Relaxed point defects in Au3Ag2S5 (C2/m)

Each is one defect in a periodic cell, named by the atoms that it adds and removes. Nearby atoms may have rearranged, and its site needn't be the most stable one. Unless it was free, the lattice is the bulk crystal's, which may come from another functional.

One Ag vacancy (Ag15Au24S40, net moment 1 μB), relaxed in r2SCAN:
79
Lattice="-3.3731 8.8004 -7.8878 -3.3731 -8.8004 -7.8878 -19.6331 0 -15.4895" pbc="T T T"
S -23.484 1.77 -26.254
S -23.596 -1.76 -25.877
Au -22.048 3.535 -25.598
Au -22.068 -3.541 -25.534
Au -22.055 0.016 -25.536
S -20.593 1.793 -24.92
S -20.746 -1.775 -24.664
Au -18.038 -0.015 -24.194
Ag -21.459 1.848 -22.656
Ag -21.42 -5.415 -22.631
Ag -21.458 5.326 -22.646
S -18.971 0.001 -22.055
S -18.983 -3.536 -21.981
S -18.981 3.521 -21.997
Au -17.542 -1.768 -21.313
Au -17.538 1.758 -21.319
S -16.069 -3.504 -20.654
S -16.048 -0.006 -20.731
S -16.087 3.501 -20.638
S -13.675 -1.763 -18.513
S -13.68 1.761 -18.507
S -20.121 -3.503 -18.377
S -20.108 3.5 -18.379
S -20.152 -0.005 -18.295
Au -12.228 0 -17.852
Au -12.238 -3.528 -17.85
Au -12.252 3.529 -17.834
Au -18.663 -1.765 -17.699
Au -18.655 1.756 -17.711
S -10.789 -1.776 -17.177
S -10.798 1.779 -17.166
S -17.215 -3.519 -17.014
S -17.206 3.508 -17.026
S -17.232 -0.005 -16.944
Au -8.207 0.005 -16.458
Ag -14.743 -5.339 -16.368
Ag -14.784 5.377 -16.361
Ag -14.712 -1.77 -16.342
Ag -14.707 1.762 -16.343
Ag -11.643 -5.339 -14.9
Ag -11.673 -1.771 -14.925
Ag -11.679 1.762 -14.925
Ag -11.602 5.378 -14.908
Au -18.178 0.005 -14.809
S -9.171 -3.519 -14.253
S -9.153 -0.005 -14.323
S -9.18 3.508 -14.241
S -15.597 -1.776 -14.09
S -15.587 1.779 -14.102
Au -7.723 -1.765 -13.568
Au -7.731 1.756 -13.556
Au -14.148 -3.528 -13.419
Au -14.158 0 -13.416
Au -14.134 3.529 -13.434
S -6.234 -0.005 -12.972
S -6.264 -3.503 -12.89
S -6.277 3.5 -12.888
S -12.711 -1.763 -12.755
S -12.706 1.761 -12.761
S -10.316 -3.504 -10.615
S -10.298 3.501 -10.63
S -10.338 -0.006 -10.537
Au -8.844 -1.768 -9.955
Au -8.848 1.758 -9.949
S -7.403 -3.536 -9.288
S -7.405 3.521 -9.271
S -7.415 0.001 -9.213
Ag -4.966 -5.415 -8.636
Ag -4.926 1.848 -8.611
Ag -4.928 5.326 -8.622
Ag -3.376 -1.763 -7.889
Au -8.347 -0.015 -7.074
S -5.639 -1.775 -6.602
S -5.792 1.793 -6.347
Au -4.318 -3.541 -5.732
Au -4.331 0.016 -5.73
Au -4.337 3.535 -5.669
S -2.79 -1.76 -5.39
S -2.902 1.77 -5.013
